Relaxed structures: amorphous SiO2/HfO2 with an oxide layer of 75% Pa and 25% Zr

Each slab has the added oxide between SiO2 below and HfO2 above. Learned potentials melted, quenched and relaxed it. DFT then relaxed only its middle, for up to 12 steps.

A slab (Hf24O115Pa6Si24Zr2), relaxed in r2SCAN:
171
Lattice="10.5 0 0 0 10.5 0 0 0 30" pbc="T T F"
O 3.78 10.468 5.294
O 1.109 0.936 5.372
O 9.047 0.356 5.583
O 6.567 9.819 5.552
O 8.426 7.992 5.711
Si 2.573 0.771 6.053
Si 8.095 9.594 6.085
Si 10.237 1.318 6.207
O 10.096 2.97 6.218
O 6.473 6.124 6.209
Si 5.128 10.182 6.218
O 3.135 2.263 6.392
O 8.878 5.301 6.456
Si 7.968 6.648 6.566
O 5.051 3.951 6.737
O 5.435 1.147 6.9
O 4.681 8.892 7.103
Si 4.541 2.48 7.188
Si 9.962 4.317 7.18
Si 5.628 5.337 7.36
O 0.673 5.413 7.459
O 2.347 10.496 7.489
O 8.275 9.634 7.697
O 10.433 0.871 7.762
O 2.32 7.533 7.878
O 4.578 6.407 7.968
O 7.896 7.128 8.136
Si 3.906 7.888 8.117
O 10.276 7.886 8.341
Si 0.96 6.769 8.353
Si 1.273 0.52 8.593
O 9.624 3.639 8.627
O 6.603 4.826 8.559
Si 8.754 8.41 8.649
O 4.354 2.448 8.794
O 1.79 1.994 9.086
O 3.854 8.302 9.665
Si 3.174 2.146 9.906
O 6.894 2.49 9.899
O 1.506 6.706 9.947
O 1.052 10.146 9.92
Si 6.788 4.137 10.002
Si 9.58 3.709 10.23
O 8.75 8.719 10.201
O 8.258 4.594 10.594
O 9.323 2.164 10.745
Si 2.782 7.499 10.654
O 3.217 0.771 10.836
O 0.426 4.373 10.833
O 2.92 3.367 10.98
O 5.61 4.461 11.024
Si 7.771 1.757 11.051
O 7.472 0.187 11.196
Si 1.984 10.243 11.275
O 3.648 6.455 11.482
Si 8.038 9.203 11.549
O 2.334 8.722 11.633
O 6.912 8.069 11.845
Si 1.565 3.848 11.87
Zr 4.345 4.918 12.449
O 7.385 2.477 12.47
O 1.193 0.246 12.608
O 0.707 2.712 12.614
O 8.969 9.269 12.873
O 2.34 4.673 12.994
Si 6.183 7.651 13.217
O 4.949 8.669 13.337
O 5.717 6.128 13.438
Si 0.53 1.41 13.505
O 4.735 3.132 13.781
O 4.08 0.529 14.07
O 9.558 1.142 14.128
Pa 6.813 2.607 14.434
O 7.043 0.432 14.508
O 7.197 7.901 14.514
Si 4.219 9.471 14.496
O 2.723 8.929 14.716
O 1.301 1.789 14.916
Pa 8.611 9.743 14.926
Pa 3.448 2.046 15.318
O 8.891 5.469 15.301
O 6.16 4.523 15.494
O 0.011 9.84 15.839
O 8.444 2.863 15.885
Zr 7.215 6.257 15.859
O 5.063 9.409 15.9
O 0.925 6.98 16.029
O 5.477 2.08 16.139
O 3.447 3.75 16.601
Pa 1.785 8.785 16.577
Pa 10.05 1.977 16.734
Hf 10.137 5.795 16.8
O 2.734 0.501 16.867
O 0.406 3.87 16.896
O 8.747 7.394 16.956
O 8.501 0.505 17.105
O 3.553 7.71 17.155
Hf 5.555 3.822 17.308
Si 4.913 8.568 17.297
O 6.249 7.659 17.452
O 7.222 5.017 17.637
O 4.571 9.646 18.539
O 1.268 2.063 18.573
Pa 2.48 4.101 18.624
O 4.544 5.094 18.591
O 1.434 5.824 18.58
O 6.553 2.735 18.715
O 1.63 9.374 18.714
O 3.91 2.34 18.834
O 9.417 5.73 18.84
O 9.172 2.363 18.886
Hf 8.148 7.574 18.898
O 9.433 9.316 18.946
Hf 2.713 0.566 18.994
Hf 8.09 0.402 19.201
Hf 7.871 4.258 19.439
O 7.03 9.111 19.551
O 7.014 6.227 19.914
Hf 0.099 2.268 20.421
Hf 5.276 2.409 20.403
O 1.237 4.01 20.415
Hf 0.254 5.925 20.437
Hf 0.327 9.204 20.426
O 6.491 0.783 20.456
Hf 5.174 5.745 20.454
Hf 5.304 9.473 20.45
O 1.304 0.581 20.59
O 1.336 7.537 20.712
O 3.96 0.537 20.785
O 6.443 4.028 20.842
O 9.28 7.526 20.794
O 4.45 7.617 20.797
O 9.237 0.624 20.856
O 3.887 4.097 20.88
O 9.273 4.055 20.917
O 5.161 2.324 22.543
O 10.408 2.323 22.538
O 5.16 5.825 22.544
O 10.411 5.819 22.536
O 5.163 9.32 22.542
O 10.41 9.32 22.537
O 2.635 2.326 22.739
O 7.881 2.324 22.731
O 2.633 5.827 22.738
O 7.883 5.827 22.73
O 2.633 9.328 22.739
O 7.885 9.324 22.732
Hf 3.749 0.576 23.031
Hf 8.998 0.576 23.019
Hf 3.749 4.078 23.028
Hf 8.998 4.075 23.017
Hf 3.747 7.578 23.03
Hf 8.999 7.575 23.018
Hf 1.162 2.325 24.124
Hf 6.415 2.323 24.125
Hf 1.161 5.823 24.124
Hf 6.416 5.825 24.125
Hf 1.16 9.324 24.125
Hf 6.417 9.322 24.125
O 5.123 0.574 24.5
O 7.564 0.574 24.547
O 10.369 0.575 24.492
O 5.121 4.078 24.5
O 7.562 4.075 24.544
O 10.368 4.076 24.492
O 5.121 7.58 24.5
O 7.564 7.573 24.548
O 10.367 7.575 24.492
O 2.309 0.576 24.555
O 2.309 4.075 24.552
O 2.307 7.575 24.553

A slab (Hf24O115Pa6Si24Zr2), relaxed in r2SCAN:
171
Lattice="10.5 0 0 0 10.5 0 0 0 30" pbc="T T F"
O 0.8 4.905 5.318
O 2.121 7.28 5.302
O 3.674 9.359 5.608
O 4.831 1.484 5.712
O 0.813 2.128 5.664
O 10.127 7.461 5.673
O 3.021 3.514 5.779
Si 0.868 6.426 5.886
O 6.137 9.443 5.943
Si 1.425 3.586 6.067
O 0.05 10.174 6.077
Si 4.831 10.38 6.186
Si 3.241 7.932 6.274
Si 4.372 2.923 6.468
O 5.405 4.219 6.452
O 4.287 6.705 6.459
Si 9.913 8.779 6.627
O 6.742 6.724 6.695
Si 0.687 0.964 6.814
Si 6.857 8.357 6.939
O 8.355 8.876 6.857
Si 5.452 5.758 7.066
O 1.055 6.288 7.505
O 2.126 0.716 7.556
O 1.073 3.748 7.642
O 2.691 8.242 7.792
O 4.603 10.493 7.778
O 10.264 1.556 8.037
O 4.023 2.496 8.011
O 0.096 8.623 8.089
Si 3.498 0.993 8.409
Si 1.317 7.613 8.395
O 6.269 8.581 8.425
O 5.309 5.519 8.672
Si 0.381 2.865 8.797
O 9.685 3.72 9.513
O 8.682 8.341 9.695
Si 7.079 8.461 9.839
O 3.525 0.731 10.005
O 0.939 7.411 9.959
O 1.243 2.312 10.054
Si 5.369 5.987 10.202
O 6.484 7.088 10.46
Si 9.879 7.571 10.492
O 9.286 6.074 10.58
O 3.805 6.264 10.668
Si 9.701 4.576 10.886
O 6.769 9.685 10.858
O 3.156 3.6 11.023
O 5.511 4.758 11.309
Si 1.66 3.138 11.377
O 0.746 4.51 11.458
Si 3.465 0.304 11.581
Si 3.894 4.905 11.61
O 9.948 8.247 11.939
O 4.414 9.51 11.913
O 8.737 4.009 12.044
O 1.932 10.499 11.96
Si 5.993 9.521 12.28
O 3.997 1.43 12.657
O 9.477 0.721 12.846
O 1.392 2.582 12.889
O 6.492 8.115 12.909
O 3.254 5.117 13.063
O 6.318 0.228 13.352
Hf 0.875 0.456 13.55
Si 10.235 7.882 13.488
Si 8.24 4.312 13.564
O 0.287 6.352 13.565
O 7.548 5.758 13.687
O 7.205 3.113 13.924
Si 7.327 7.321 14.044
O 0.645 9.055 14.086
Pa 8.101 1.178 14.236
Pa 1.526 4.737 14.186
O 8.797 7.968 14.268
Zr 4.223 1.484 14.633
O 9.561 4.033 14.561
O 2.447 0.58 14.931
O 3.275 3.234 15.113
O 2.279 6.369 15.213
O 9.968 1.214 15.352
O 6.434 7.529 15.374
O 7.683 10.2 15.794
O 4.659 10.387 16.029
O 1.21 4.034 16.353
O 7.966 2.327 16.566
O 5.126 2.353 16.57
Si 2.766 6.735 16.687
Pa 9.734 3.489 16.818
O 3.574 8.15 16.758
O 0.702 9.734 16.819
Zr 2.67 10.092 16.813
O 8.475 5.232 16.903
Pa 5.989 8.825 16.933
Hf 3.434 3.352 17.144
O 3.767 5.504 17.138
Pa 9.28 10.341 17.282
O 2.513 1.573 17.613
O 1.508 6.807 17.705
O 8.168 8.335 17.656
O 5.96 6.807 17.9
Hf 6.58 2.295 18.046
O 10.327 1.856 18.078
O 7.277 0.42 18.405
Pa 8.024 6.326 18.598
O 5.187 3.762 18.678
O 5.458 9.23 18.906
O 2.508 9.759 18.947
O 10.144 5.016 19.021
O 2.651 4.471 19.145
Hf 4.638 5.726 19.076
O 7.975 3.444 19.169
O 10.107 10.094 19.252
Hf 1.345 0.945 19.373
Hf 1.369 6.121 19.538
O 6.419 5.692 20.005
O 3.35 7.018 19.957
O 8.898 7.353 20.15
O 3.057 1.697 20.196
O 6.097 1.833 20.21
Hf 6.274 10.362 20.348
O 0.661 2.391 20.64
Hf 9.768 3.792 20.608
O 1.012 7.708 20.675
Hf 2.831 8.88 20.725
Hf 6.359 3.779 20.771
Hf 2.644 3.394 20.889
Hf 9.845 8.944 20.863
O 4.459 4.487 21.209
O 1.005 4.849 21.259
O 4.519 9.932 21.304
O 8.052 10.001 21.251
O 1.179 10.143 21.274
O 8.123 4.556 21.418
O 2.802 3.542 22.944
O 6.299 3.544 22.946
O 9.8 3.539 22.948
O 2.801 8.79 22.96
O 6.299 8.792 22.96
O 9.8 8.788 22.958
O 2.801 0.817 23.147
O 6.304 0.817 23.149
O 2.8 6.069 23.144
O 6.306 6.069 23.149
O 9.803 6.067 23.145
O 9.801 0.811 23.152
Hf 1.052 4.954 23.43
Hf 4.552 4.957 23.43
Hf 8.054 4.954 23.433
Hf 1.053 10.202 23.443
Hf 4.551 10.204 23.443
Hf 8.05 10.202 23.445
Hf 2.803 2.293 24.529
Hf 6.302 2.292 24.53
Hf 9.802 2.288 24.532
Hf 2.802 7.535 24.539
Hf 6.304 7.537 24.541
Hf 9.803 7.535 24.539
O 1.054 3.583 24.9
O 4.548 3.585 24.9
O 8.048 3.581 24.902
O 1.052 8.83 24.915
O 4.551 8.83 24.915
O 8.047 8.829 24.916
O 1.052 1.144 24.961
O 4.552 1.145 24.96
O 8.052 1.143 24.965
O 1.051 6.388 24.96
O 4.552 6.39 24.959
O 8.057 6.388 24.963

A slab (Hf24O115Pa6Si24Zr2), relaxed in r2SCAN:
171
Lattice="10.5 0 0 0 10.5 0 0 0 30" pbc="T T F"
O 8.537 1.519 5.436
O 7.318 6.586 5.538
O 7.627 9.33 5.472
O 8.149 4.062 5.711
O 9.685 7.836 5.668
O 0.241 3.421 5.779
O 1.026 5.926 5.942
Si 9.214 2.897 6.095
O 5.529 4.662 6.083
Si 8.112 7.9 6.102
Si 7.677 0.293 6.167
O 2.837 4.144 6.33
Si 7.079 5.138 6.272
Si 0.442 7.311 6.521
O 6.146 0.677 6.6
Si 1.261 4.443 6.58
O 1.574 8.473 6.787
Si 4.309 4.074 7.008
O 4.557 2.524 7.321
O 8.451 0.153 7.584
O 9.367 2.627 7.693
O 7.882 7.853 7.723
Si 5.653 1.527 7.919
O 7.405 5.312 7.864
O 10.353 6.924 7.971
O 3.285 7.091 8.084
O 0.984 4.418 8.199
Si 2.449 8.462 8.17
O 4.376 4.827 8.443
Si 8.473 1.536 8.453
O 7.002 2.208 8.523
O 3.362 9.729 8.518
Si 7.291 6.694 8.712
O 5.745 7.101 8.861
Si 4.351 6.326 9.019
O 5.327 0.482 9.06
O 1.467 8.408 9.449
Si 0.272 7.33 9.535
Si 0.868 4.458 9.807
Si 4.029 10.453 9.821
O 8.724 1.115 9.995
O 0.945 6.027 10.225
O 7.897 6.465 10.168
O 3.305 1.32 10.342
O 2.147 3.668 10.346
O 10.031 3.926 10.534
O 9.749 8.046 10.561
O 4.21 6.208 10.658
O 7.244 8.956 11.008
O 4.209 9.352 10.993
Si 8.266 7.739 11.129
Si 7.682 1.449 11.215
Si 3.136 2.705 11.154
O 6.149 0.966 11.418
O 7.756 3.038 11.448
O 4.462 3.626 11.469
Si 9.211 3.608 11.908
Si 4.69 5.141 11.983
Zr 3.492 7.746 12.175
O 8.25 0.588 12.514
O 6.211 5.392 12.485
O 2.478 2.342 12.565
O 9.941 2.437 12.74
O 8.064 7.301 12.686
O 1.739 8.438 12.669
O 8.838 4.891 12.824
Pa 6.322 9.814 12.8
O 3.634 5.846 12.958
Si 7.596 5.838 13.275
O 4.968 8.316 13.31
O 2.643 0.058 13.897
Si 2.438 1.65 13.991
Si 1.633 9.276 14.053
O 0.149 9.886 14.3
Pa 9.373 1.071 14.363
O 5.515 0.601 14.457
O 7.699 9.736 14.561
O 1.024 1.966 14.709
O 7.439 5.988 14.879
O 3.522 2.336 14.97
O 9.01 3.03 15.1
O 2.241 8.285 15.176
Si 4.989 1.813 15.423
O 6.004 3.043 15.491
O 1.059 5.148 15.543
O 7.772 1.199 16.346
Pa 0.557 3.393 16.361
O 5.777 8.093 16.392
Pa 6.745 9.937 16.506
Hf 7.643 3.263 16.644
Hf 7.181 6.694 16.746
Pa 1.944 6.782 16.681
O 3.502 5.157 16.814
O 4.877 1.013 16.852
O 10.242 1.614 16.928
O 9.346 4.56 17.014
O 8.281 8.372 16.963
O 0.458 7.998 17.23
O 6.562 4.869 17.352
O 3.243 2.915 18.539
Pa 4.561 4.781 18.522
O 0.913 5.823 18.485
O 3.216 6.931 18.578
Hf 9.581 8.542 18.638
O 8.416 10.287 18.578
O 5.811 2.835 18.664
O 8.406 2.99 18.666
O 8.599 6.529 18.661
O 5.878 6.843 18.706
O 3.266 9.977 18.725
O 5.827 9.973 18.726
O 0.504 3.121 18.78
O 0.422 10.148 18.84
Hf 4.425 1.252 18.929
Hf 9.758 1.335 19.034
Hf 9.663 4.795 19.079
Hf 4.459 8.399 19.234
Zr 1.944 3.07 20.249
Hf 1.829 6.542 20.245
Hf 7.062 3.029 20.267
O 3.044 4.843 20.25
Hf 7.186 6.599 20.268
O 8.241 8.386 20.324
Hf 1.844 10.027 20.252
Hf 7.169 10.126 20.288
O 2.986 1.282 20.453
O 5.717 4.803 20.545
O 8.221 4.793 20.521
O 0.451 8.135 20.456
O 8.275 1.342 20.56
O 5.684 1.269 20.669
O 0.476 1.355 20.717
O 3.018 8.303 20.662
O 0.467 4.857 20.763
O 5.751 8.336 20.781
O 1.601 3.048 22.382
O 6.848 3.053 22.362
O 1.599 6.553 22.385
O 6.846 6.557 22.364
O 1.6 10.055 22.384
O 6.846 10.063 22.36
O 9.573 3.05 22.57
O 4.319 3.055 22.566
O 4.317 6.556 22.562
O 9.574 6.553 22.572
O 4.317 10.056 22.564
O 9.573 10.052 22.568
Hf 5.436 1.306 22.844
Hf 5.435 4.806 22.845
Hf 5.434 8.308 22.843
Hf 0.191 1.301 22.864
Hf 0.188 4.801 22.867
Hf 0.189 8.304 22.867
Hf 8.097 10.055 23.949
Hf 2.855 3.052 23.964
Hf 8.096 3.051 23.951
Hf 2.855 6.554 23.965
Hf 8.096 6.554 23.951
Hf 2.855 10.054 23.965
O 1.56 1.305 24.341
O 6.804 1.31 24.321
O 1.558 4.803 24.341
O 6.803 4.808 24.318
O 1.56 8.305 24.342
O 6.804 8.313 24.314
O 4.004 1.303 24.382
O 9.246 1.3 24.383
O 4.003 4.805 24.38
O 9.242 4.801 24.382
O 4.004 8.304 24.381
O 9.244 8.304 24.384

A slab (Hf24O115Pa6Si24Zr2), relaxed in r2SCAN:
171
Lattice="10.5 0 0 0 10.5 0 0 0 30" pbc="T T F"
O 0.289 7.352 5.445
O 8.168 8.371 5.444
O 7.539 0.433 5.604
O 5.524 9.154 5.575
O 8.546 5.795 5.653
O 2.95 8.216 5.65
O 7.878 3.098 5.979
Si 9.219 7.242 5.978
Si 7.068 9.426 6.045
O 3.415 0.221 6.306
Si 4.06 9.236 6.305
O 9.895 1.526 6.372
O 10.325 4.081 6.35
Si 1.636 7.568 6.372
Si 8.265 1.59 6.481
O 1.94 2.366 6.499
Si 8.732 4.411 6.472
Si 0.412 2.685 6.915
O 2.099 6.208 7.144
Si 2.875 1.327 7.35
O 9.375 7.399 7.596
O 1.203 8.597 7.561
O 7.112 9.356 7.677
O 4.313 8.902 7.856
O 4.19 2.051 7.995
O 8.316 4.594 8.016
O 7.849 1.303 8.059
O 9.588 9.929 8.309
Si 10.303 8.498 8.359
O 1.874 0.763 8.54
O 0.317 2.795 8.544
O 5.764 4.244 8.545
O 3.12 4.274 8.57
Si 2.657 5.803 8.619
Si 8.041 10.284 8.645
Si 4.426 3.384 8.898
O 3.954 6.67 9.075
Si 7.225 4.53 9.174
Si 4.24 8.248 9.338
Si 1.003 1.724 9.541
O 1.437 5.828 9.665
O 0.099 8.075 9.873
O 7.293 5.909 10
O 7.46 10.338 10.132
O 5.575 8.502 10.202
O 2.995 8.76 10.247
O 7.386 3.358 10.289
O 10.408 0.972 10.482
O 2.052 2.472 10.502
O 4.735 2.872 10.492
Si 0.541 6.725 10.635
O 8.096 8.094 11.04
Si 6.833 9.127 11.027
O 9.716 5.967 11.111
Si 8.171 6.494 11.233
Si 6.18 3.159 11.352
Si 2.352 8.624 11.731
O 1.499 7.179 11.899
O 1.216 9.724 11.87
Si 0.11 0.37 11.982
Zr 2.985 2.674 12.178
O 5.68 4.4 12.232
O 6.71 2.062 12.393
O 6.502 9.553 12.536
O 2.851 4.662 12.585
O 7.615 6.192 12.688
O 4.03 1.064 12.84
O 0.973 1.56 12.779
O 9.333 10.451 12.835
O 3.397 8.679 12.916
O 0.147 4.48 13.773
Hf 6.318 5.263 13.926
Si 6.881 2.253 14.021
Pa 1.95 5.729 14.077
Hf 8.06 9.435 14.123
Pa 4.591 10.056 14.21
O 2.508 2.731 14.27
O 8.228 3.232 14.259
Si 1.282 1.652 14.39
O 6.75 0.753 14.577
O 5.736 3.304 14.61
O 9.16 7.887 14.583
O 6.497 8.14 14.665
Si 9.731 3.63 14.813
O 4.655 5.951 14.825
O 1.692 0.268 15.083
O 10.468 2.211 15.137
O 0.833 6.714 15.302
O 4.077 8.597 15.512
O 7.362 5.802 15.688
O 4.164 1.046 15.821
Zr 3.993 3.044 15.871
O 2.452 4.708 15.973
O 8.554 10.175 16.019
Hf 9.271 6.613 16.076
O 9.799 4.497 16.196
Pa 5.655 7.303 16.346
O 2.248 2.524 17.011
O 5.917 9.201 17.241
Pa 1.886 0.446 17.314
O 8.207 7.804 17.287
O 4.884 3.869 17.418
Pa 1.248 4.465 17.785
O 3.03 9.386 17.828
Pa 8.109 9.8 17.908
O 0.04 6.324 17.981
O 0.132 2.007 18.274
O 0.007 9.966 18.261
O 6.514 0.891 18.466
O 6.174 6.45 18.46
O 2.9 5.708 18.572
O 3.518 1.075 18.664
Hf 4.859 9.971 18.86
Hf 5.618 4.566 19.058
O 7.257 3.548 19.381
O 10.097 4.37 19.496
O 6.816 9.204 19.617
O 1.846 3.276 19.785
O 4.525 8.306 19.947
O 9.133 8.315 19.905
Hf 10.107 6.418 19.989
Hf 10.36 2.487 20.076
O 1.441 8.2 20.079
Hf 6.722 1.853 20.179
Hf 3.06 6.909 20.15
Hf 6.612 7.349 20.24
Hf 0.129 9.557 20.176
Hf 3.253 2.067 20.335
O 4.895 3.143 20.306
O 8.677 1.056 20.504
O 4.971 0.603 20.725
O 1.339 0.759 20.701
O 4.982 5.899 20.69
O 8.227 6.048 20.717
O 1.395 5.824 20.809
O 3.183 1.932 22.371
O 6.68 1.929 22.369
O 10.183 1.927 22.369
O 3.176 7.18 22.365
O 6.683 7.177 22.367
O 10.185 7.177 22.367
O 10.182 4.649 22.556
O 3.181 4.654 22.56
O 6.683 4.652 22.561
O 3.183 9.905 22.562
O 6.682 9.902 22.559
O 10.183 9.901 22.558
Hf 1.431 5.771 22.849
Hf 4.932 5.769 22.849
Hf 8.434 5.769 22.849
Hf 1.433 0.522 22.852
Hf 4.933 0.522 22.853
Hf 8.433 0.519 22.852
Hf 3.181 8.434 23.95
Hf 6.682 8.434 23.949
Hf 3.182 3.186 23.953
Hf 6.682 3.184 23.952
Hf 10.182 3.185 23.951
Hf 10.182 8.434 23.95
O 1.432 1.894 24.325
O 4.933 1.895 24.326
O 8.432 1.893 24.321
O 1.432 7.143 24.323
O 4.928 7.144 24.316
O 8.434 7.143 24.319
O 1.43 4.336 24.378
O 4.931 4.336 24.378
O 8.434 4.335 24.379
O 1.431 9.585 24.379
O 4.933 9.584 24.379
O 8.431 9.584 24.378

A slab (Hf24O115Pa6Si24Zr2), relaxed in r2SCAN:
171
Lattice="10.5 0 0 0 10.5 0 0 0 30" pbc="T T F"
O 8.62 4.161 5.335
O 5.714 4.137 5.527
O 0.747 5.16 5.493
O 2.702 7.331 5.62
O 5.277 7.773 5.807
O 7.341 6.293 5.944
O 3.892 2.138 5.955
Si 7.195 4.681 6.005
O 3.81 9.864 6.132
Si 10.064 4.243 6.155
O 3.202 4.806 6.243
Si 2.022 5.938 6.21
Si 4.367 3.67 6.378
Si 3.845 8.242 6.375
O 0.061 2.708 6.504
O 7.486 8.92 6.593
Si 6.628 7.547 6.661
O 9.301 0.423 6.773
Si 3.911 0.792 6.913
Si 8.727 9.537 7.424
O 7.202 4.192 7.543
O 9.757 8.275 7.506
Si 9.943 1.676 7.628
O 9.688 4.899 7.606
O 1.394 6.51 7.592
O 2.667 0.768 7.924
O 5.21 1.019 7.909
O 4.679 3.568 7.967
O 3.847 7.892 7.979
O 6.277 7.185 8.228
Si 0.535 7.675 8.313
Si 8.517 4.153 8.463
O 8.979 2.593 8.58
O 1.433 8.998 8.557
O 0.371 0.977 8.759
Si 5.148 2.332 8.896
O 8.257 10.079 8.875
Si 1.675 0.043 8.961
Si 4.896 7.31 9.085
O 6.71 2.174 9.47
Si 7.315 0.646 9.809
O 4.61 5.861 9.768
O 8.516 4.949 9.882
O 0.092 7.316 9.852
O 4.208 2.065 10.183
O 5.923 10.434 10.194
O 4.805 8.24 10.348
O 2.324 0.133 10.399
O 1.842 2.748 10.721
Si 2.889 1.546 10.961
O 8.11 0.744 11.259
Si 9.262 5.183 11.309
Si 4.361 5.456 11.332
Si 5.614 9.256 11.267
O 0.181 4.481 11.376
O 2.747 5.17 11.441
Si 0.103 7.876 11.415
O 5.216 4.058 11.605
O 7.134 8.764 11.637
Si 1.669 3.995 11.732
O 9.705 9.212 11.721
O 9.548 6.667 12.002
O 1.535 8.141 12.048
Si 8.271 9.834 12.107
O 8.205 4.565 12.375
O 2.876 1.135 12.513
O 4.914 6.418 12.494
O 4.699 9.634 12.498
Pa 6.513 3.501 13.118
O 1.902 3.538 13.28
Zr 2.815 9.365 13.295
O 7.921 10.174 13.68
O 5.037 2.59 14.1
Hf 3.123 1.988 14.321
O 6.872 7.737 14.287
O 6.647 5.024 14.431
O 1.003 9.696 14.402
O 9.975 4.571 14.455
Pa 8.784 6.228 14.544
Hf 4.936 6.702 14.546
O 3.403 7.932 14.463
O 3.333 0.213 14.827
O 3.626 5.151 14.883
O 0.472 6.87 14.857
Si 7.6 9.085 14.891
Pa 1.518 5.013 15.139
O 9.054 8.441 15.267
O 1.817 2.699 15.79
Pa 0.678 8.861 16.139
O 6.861 9.571 16.238
O 8.508 5.896 16.505
O 5.485 7.049 16.491
O 0.498 4.834 16.967
O 10.335 0.015 17.137
O 2.436 6.831 17.273
Si 2.016 2.445 17.428
O 2.768 1.008 17.526
O 10.35 7.755 17.667
Hf 6.308 8.261 17.681
O 2.981 3.685 17.852
Pa 9.836 5.847 18.336
O 0.802 2.351 18.535
O 7.746 7.2 18.743
Pa 3.177 5.679 18.784
O 5.116 9.536 18.936
O 8.284 1.738 19.045
Zr 9.999 0.504 19.065
O 5.106 7.008 19.069
O 8.228 9.711 19.104
O 4.994 1.591 19.184
O 5.086 4.434 19.183
O 8.254 4.53 19.151
Hf 3.309 0.385 19.312
O 1.419 9.847 19.259
O 1.185 5.098 19.431
Hf 6.687 0.603 19.617
Hf 6.604 5.659 19.668
O 10.086 7.254 20.282
O 2.914 7.295 20.376
O 2.888 1.93 20.489
Hf 4.774 3.052 20.645
Hf 1.23 3.323 20.555
Hf 8.344 8.346 20.626
O 10.197 1.891 20.708
Hf 8.467 3.073 20.668
Hf 4.841 8.283 20.703
Hf 1.226 8.455 20.673
O 6.656 1.944 21.048
O 3.133 4.388 21.032
O 6.638 7.147 21.069
O 3.284 9.694 21.094
O 6.526 9.688 21.111
O 10.011 9.678 21.067
O 6.618 4.393 21.191
O 10.027 4.374 21.166
O 1.34 3.26 22.764
O 4.838 3.266 22.762
O 8.347 3.26 22.764
O 1.343 8.509 22.772
O 4.842 8.514 22.77
O 8.351 8.509 22.773
O 1.338 0.537 22.967
O 4.84 0.539 22.962
O 8.343 0.536 22.966
O 1.341 5.788 22.965
O 4.843 5.792 22.957
O 8.343 5.789 22.962
Hf 3.092 4.678 23.246
Hf 6.591 4.679 23.245
Hf 10.092 4.675 23.25
Hf 3.089 9.926 23.254
Hf 6.59 9.927 23.254
Hf 10.092 9.924 23.258
Hf 4.839 2.015 24.346
Hf 1.339 2.015 24.352
Hf 8.341 2.013 24.35
Hf 1.343 7.261 24.356
Hf 4.844 7.262 24.352
Hf 8.345 7.26 24.355
O 3.089 3.31 24.721
O 6.588 3.309 24.716
O 10.09 3.309 24.726
O 3.091 8.558 24.728
O 6.593 8.558 24.726
O 10.095 8.556 24.735
O 3.09 0.869 24.776
O 6.588 0.869 24.774
O 10.089 0.867 24.78
O 3.096 6.115 24.774
O 6.592 6.116 24.773
O 10.091 6.114 24.778
